Relaxed structures: R-3m CaCN2(01-12) on P63/mmc MoSe2(0001)

5 cells of CaCN2(01-12) on 10 of MoSe2(0001), with [4-1-3-1] along [5-4-10]; the film is strained by +1.0% and −4.7% in the plane and +2.3% along its normal. The learned potential PET-MAD placed the film on the substrate, for up to three pairs of terminations. DFT then relaxed up to 6 Å on each side of the interface, with the rest of the substrate held and the rest of the film rigid, and the same atoms of each slab alone.

The interface (35 C, 35 Ca, 40 Mo, 70 N and 80 Se atoms), relaxed in r2SCAN+rVV10:
260
Lattice="-1.655 8.5995 0 -9.9299 -5.733 0 0 0 57.6" pbc="T T F"
Se -9.925 -1.911 6.534
Se -6.615 -1.911 6.534
Se -8.27 0.955 6.534
Se -4.96 0.955 6.534
Se -1.65 0.955 6.534
Se -9.925 3.822 6.534
Se -6.615 3.822 6.534
Se -3.305 3.822 6.534
Se -4.96 6.688 6.534
Se -1.65 6.688 6.534
Mo -9.927 -3.823 8.188
Mo -8.272 -0.956 8.188
Mo -4.962 -0.956 8.188
Mo -9.927 1.91 8.188
Mo -6.617 1.91 8.188
Mo -3.307 1.91 8.188
Mo -8.272 4.777 8.188
Mo -4.962 4.777 8.188
Mo -1.652 4.777 8.188
Mo -3.307 7.643 8.188
Se -9.928 -1.913 9.837
Se -6.617 -1.912 9.837
Se -8.273 0.954 9.837
Se -4.963 0.954 9.837
Se -1.653 0.954 9.837
Se -9.928 3.82 9.837
Se -6.617 3.821 9.837
Se -3.308 3.82 9.837
Se -4.963 6.687 9.837
Se -1.653 6.687 9.837
Se -9.93 -3.822 13.122
Se -6.62 -3.822 13.122
Se -8.275 -0.956 13.122
Se -4.965 -0.956 13.122
Se -1.655 -0.956 13.122
Se -9.93 1.911 13.122
Se -6.62 1.911 13.122
Se -3.31 1.911 13.122
Se -4.965 4.777 13.122
Se -1.655 4.778 13.122
Mo -8.275 -4.777 14.781
Mo -9.93 -1.911 14.781
Mo -6.62 -1.911 14.781
Mo -3.31 -1.911 14.781
Mo -8.275 0.955 14.781
Mo -4.965 0.955 14.781
Mo -1.655 0.956 14.781
Mo -6.62 3.822 14.781
Mo -3.31 3.822 14.781
Mo -1.655 6.689 14.781
Se -9.93 -3.822 16.441
Se -6.62 -3.822 16.441
Se -8.275 -0.956 16.441
Se -4.965 -0.956 16.441
Se -1.655 -0.956 16.441
Se -9.93 1.911 16.441
Se -6.62 1.911 16.441
Se -3.31 1.911 16.441
Se -4.965 4.777 16.441
Se -1.655 4.778 16.441
Se -8.275 -4.777 19.685
Se -9.93 -1.911 19.685
Se -6.62 -1.911 19.685
Se -3.31 -1.911 19.685
Se -8.275 0.955 19.685
Se -4.965 0.955 19.685
Se -1.655 0.956 19.685
Se -6.62 3.822 19.685
Se -3.31 3.822 19.685
Se -1.655 6.689 19.685
Mo -9.93 -3.822 21.344
Mo -6.62 -3.822 21.344
Mo -8.275 -0.956 21.344
Mo -4.965 -0.956 21.344
Mo -1.655 -0.956 21.344
Mo -9.93 1.911 21.344
Mo -6.62 1.911 21.344
Mo -3.31 1.911 21.344
Mo -4.965 4.777 21.344
Mo -1.655 4.778 21.344
Se -8.275 -4.777 23.004
Se -9.93 -1.911 23.004
Se -6.62 -1.911 23.004
Se -3.31 -1.911 23.004
Se -8.275 0.955 23.004
Se -4.965 0.955 23.004
Se -1.655 0.956 23.004
Se -6.62 3.822 23.004
Se -3.31 3.822 23.004
Se -1.655 6.689 23.004
Se -9.906 -3.805 26.25
Se -1.646 -0.95 26.23
Se -3.308 1.915 26.229
Se -4.97 4.786 26.248
Se -1.639 4.787 26.236
Se -6.609 -3.811 26.265
Se -8.26 -0.942 26.259
Se -4.959 -0.949 26.261
Se -9.911 1.931 26.258
Se -6.61 1.922 26.262
Mo -8.262 -4.76 27.922
Mo -9.92 -1.895 27.91
Mo -6.616 -1.904 27.922
Mo -8.264 0.964 27.916
Mo -4.948 0.965 27.912
Mo -1.647 0.967 27.88
Mo -6.614 3.83 27.924
Mo -3.303 3.826 27.88
Mo -4.946 6.697 27.903
Mo -1.648 6.701 27.891
Se -1.634 -0.934 29.535
Se -3.285 1.924 29.549
Se -1.667 4.787 29.537
Se -9.94 -3.808 29.561
Se -6.606 -3.808 29.58
Se -8.27 -0.942 29.581
Se -4.944 -0.948 29.568
Se -9.928 1.919 29.573
Se -6.601 1.911 29.568
Se -4.939 4.783 29.566
N -8.238 -2.849 32.474
N -4.592 1.157 32.471
N -7.24 3.467 32.465
N -10.88 -0.548 32.585
N -3.624 7.458 32.625
C -7.439 -2.017 32.859
Ca -4.274 -1.127 32.908
C -1.143 -0.305 32.933
C -10.061 0.286 32.916
Ca -6.89 1.186 32.886
C -3.788 1.983 32.859
Ca -0.606 2.888 32.893
Ca -9.541 3.465 32.876
C -6.44 4.29 32.867
Ca -3.267 5.172 32.92
N -2.969 2.821 33.246
N -6.631 -1.171 33.252
N -0.306 0.542 33.253
N -9.231 1.131 33.261
N -5.629 5.125 33.28
N -10.414 -2.703 35.293
N -4.144 -0.971 35.305
N -6.769 1.32 35.287
N -9.417 3.614 35.279
N -3.135 5.317 35.313
Ca -6.499 -1.037 35.745
Ca -0.193 0.679 35.745
Ca -9.131 1.261 35.743
Ca -2.846 2.966 35.747
C -9.636 -1.899 35.792
C -3.35 -0.179 35.797
C -5.987 2.117 35.791
C -8.639 4.411 35.787
Ca -5.497 5.272 35.754
C -2.349 6.121 35.799
N -6.204 -3.388 36.291
N -8.855 -1.094 36.288
N -2.554 0.616 36.287
N -5.204 2.917 36.292
N -1.563 6.927 36.284
N -9.899 -4.747 38.142
N -6.258 -0.734 38.142
N -8.906 1.559 38.142
N -2.617 3.279 38.142
N -5.265 5.572 38.142
C -9.108 -4.013 38.721
Ca -5.964 -3.151 38.719
Ca -8.612 -0.858 38.719
C -5.467 0 38.721
Ca -2.323 0.862 38.719
Ca -11.26 1.435 38.719
C -8.115 2.294 38.721
Ca -4.971 3.155 38.719
C -1.826 4.014 38.721
C -4.474 6.307 38.721
N -8.319 -3.277 39.299
N -4.678 0.737 39.299
N -7.326 3.03 39.299
N -1.037 4.75 39.299
N -3.685 7.043 39.299
N -5.78 -2.813 41.13
N -8.428 -0.52 41.13
N -2.139 1.2 41.13
N -11.076 1.773 41.13
N -4.787 3.493 41.13
Ca -8.134 -2.937 41.707
C -4.989 -2.079 41.709
Ca -10.782 -0.644 41.707
C -7.637 0.215 41.709
Ca -4.493 1.076 41.707
C -1.348 1.935 41.709
C -10.285 2.508 41.709
Ca -7.141 3.369 41.707
C -3.996 4.228 41.709
Ca -3.5 7.383 41.707
N -4.2 -1.343 42.287
N -6.848 0.951 42.287
N -0.559 2.671 42.287
N -9.496 3.244 42.287
N -3.207 4.964 42.287
N -7.95 -2.599 44.117
N -1.661 -0.879 44.117
N -10.598 -0.306 44.117
N -4.309 1.414 44.117
N -6.957 3.707 44.117
Ca -10.304 -2.723 44.694
C -7.159 -1.865 44.696
Ca -4.015 -1.003 44.694
C -0.87 -0.145 44.696
C -9.807 0.429 44.696
Ca -6.663 1.29 44.694
C -3.518 2.148 44.696
Ca -9.311 3.583 44.694
C -6.166 4.442 44.696
Ca -3.022 5.303 44.694
N -10.011 -5.141 45.274
N -6.37 -1.128 45.274
N -9.018 1.165 45.274
N -2.729 2.885 45.274
N -5.377 5.178 45.274
N -10.059 -2.475 47.132
N -3.77 -0.755 47.132
N -6.418 1.538 47.132
N -9.066 3.831 47.132
N -2.777 5.551 47.132
C -9.276 -1.679 47.637
C -2.987 0.041 47.637
C -5.635 2.334 47.637
C -8.283 4.627 47.637
C -1.995 6.347 47.637
Ca -9.772 -4.83 47.698
Ca -6.131 -0.817 47.698
Ca -8.779 1.476 47.698
Ca -2.49 3.196 47.698
Ca -5.138 5.489 47.698
N -5.85 -3.178 48.143
N -8.498 -0.884 48.143
N -2.209 0.836 48.143
N -11.146 1.409 48.143
N -4.857 3.129 48.143
N -9.627 -4.671 50.206
N -5.986 -0.658 50.206
N -8.634 1.636 50.206
N -2.345 3.356 50.206
N -4.993 5.649 50.206
Ca -5.714 -3.026 50.541
Ca -8.362 -0.733 50.541
Ca -2.073 0.987 50.541
Ca -11.01 1.56 50.541
Ca -4.721 3.28 50.541
C -8.816 -3.839 50.634
C -5.175 0.174 50.634
C -7.823 2.468 50.634
C -1.534 4.188 50.634
C -4.182 6.481 50.634
N -8.017 -3.016 51.032
N -10.665 -0.722 51.032
N -4.376 0.998 51.032
N -7.024 3.291 51.032
N -3.383 7.304 51.032

The strained slab of R-3m CaCN2(01-12) alone (35 C, 35 Ca and 70 N atoms), relaxed in r2SCAN+rVV10:
140
Lattice="-1.655 8.5995 0 -9.9299 -5.733 0 0 0 32" pbc="T T F"
N -8.23 -2.838 6.728
N -1.941 -1.118 6.729
N -10.878 -0.544 6.729
N -4.589 1.175 6.729
N -7.237 3.469 6.728
C -7.428 -2.013 7.123
C -1.139 -0.293 7.124
C -10.076 0.28 7.124
C -3.787 2 7.124
C -6.435 4.293 7.124
Ca -4.241 -1.104 7.185
Ca -6.889 1.19 7.185
Ca -0.6 2.909 7.185
Ca -9.537 3.483 7.185
Ca -3.248 5.203 7.185
N -6.613 -1.175 7.531
N -0.324 0.545 7.531
N -9.261 1.118 7.531
N -2.972 2.838 7.531
N -5.62 5.131 7.532
N -10.405 -2.681 9.577
N -4.116 -0.962 9.578
N -6.764 1.332 9.577
N -9.412 3.625 9.577
N -3.123 5.345 9.578
Ca -6.483 -1.029 10.024
Ca -0.194 0.691 10.024
Ca -9.131 1.265 10.024
Ca -2.842 2.984 10.024
Ca -5.49 5.278 10.024
C -9.623 -1.884 10.082
C -3.334 -0.164 10.082
C -5.982 2.129 10.082
C -8.63 4.422 10.082
C -2.341 6.142 10.082
N -6.191 -3.378 10.583
N -8.839 -1.085 10.583
N -2.55 0.635 10.583
N -5.198 2.928 10.583
N -1.557 6.942 10.583
N -9.883 -4.729 12.435
N -6.242 -0.716 12.435
N -8.89 1.577 12.435
N -2.601 3.297 12.435
N -5.249 5.59 12.435
C -9.092 -3.994 13.013
Ca -5.949 -3.133 13.011
Ca -8.596 -0.839 13.011
C -5.451 0.019 13.013
Ca -2.308 0.88 13.011
Ca -11.244 1.454 13.011
C -8.099 2.312 13.013
Ca -4.955 3.174 13.011
C -1.81 4.032 13.013
C -4.458 6.325 13.013
N -8.303 -3.258 13.591
N -4.662 0.755 13.591
N -7.31 3.048 13.591
N -1.021 4.768 13.591
N -3.669 7.061 13.591
N -5.764 -2.795 15.422
N -8.412 -0.502 15.422
N -2.123 1.218 15.422
N -11.06 1.791 15.422
N -4.771 3.511 15.422
Ca -8.118 -2.919 15.999
C -4.973 -2.06 16.001
Ca -10.767 -0.625 15.999
C -7.621 0.233 16.001
Ca -4.478 1.095 15.999
C -1.333 1.953 16.001
C -10.269 2.526 16.001
Ca -7.126 3.388 15.999
C -3.98 4.246 16.001
Ca -3.485 7.401 15.999
N -4.184 -1.324 16.579
N -6.832 0.969 16.579
N -0.543 2.689 16.579
N -9.48 3.262 16.579
N -3.191 4.982 16.579
N -7.934 -2.581 18.41
N -1.645 -0.861 18.41
N -10.582 -0.288 18.41
N -4.293 1.432 18.41
N -6.941 3.725 18.41
Ca -10.289 -2.705 18.987
C -7.143 -1.846 18.989
Ca -4 -0.985 18.987
C -0.854 -0.126 18.989
C -9.791 0.447 18.989
Ca -6.648 1.308 18.987
C -3.502 2.167 18.989
Ca -9.296 3.602 18.987
C -6.151 4.46 18.989
Ca -3.007 5.322 18.987
N -9.995 -5.123 19.567
N -6.354 -1.11 19.567
N -9.002 1.183 19.567
N -2.713 2.903 19.567
N -5.361 5.196 19.567
N -10.043 -2.457 21.424
N -3.754 -0.737 21.424
N -6.402 1.556 21.424
N -9.05 3.85 21.424
N -2.761 5.569 21.424
C -9.261 -1.661 21.93
C -2.972 0.059 21.93
C -5.62 2.353 21.93
C -8.268 4.646 21.93
C -1.979 6.366 21.93
Ca -9.756 -4.812 21.991
Ca -6.115 -0.799 21.991
Ca -8.763 1.494 21.991
Ca -2.474 3.214 21.991
Ca -5.122 5.507 21.991
N -5.834 -3.159 22.436
N -8.482 -0.866 22.436
N -2.193 0.854 22.436
N -11.13 1.427 22.436
N -4.841 3.147 22.436
N -9.611 -4.652 24.499
N -5.97 -0.639 24.499
N -8.618 1.654 24.499
N -2.329 3.374 24.499
N -4.977 5.667 24.499
Ca -5.699 -3.008 24.834
Ca -8.347 -0.715 24.834
Ca -2.058 1.005 24.834
Ca -10.995 1.578 24.834
Ca -4.705 3.298 24.834
C -8.8 -3.82 24.926
C -5.159 0.193 24.926
C -7.807 2.486 24.926
C -1.518 4.206 24.926
C -4.166 6.499 24.926
N -8.001 -2.997 25.324
N -10.649 -0.704 25.324
N -4.36 1.016 25.324
N -7.008 3.309 25.324
N -3.367 7.322 25.324
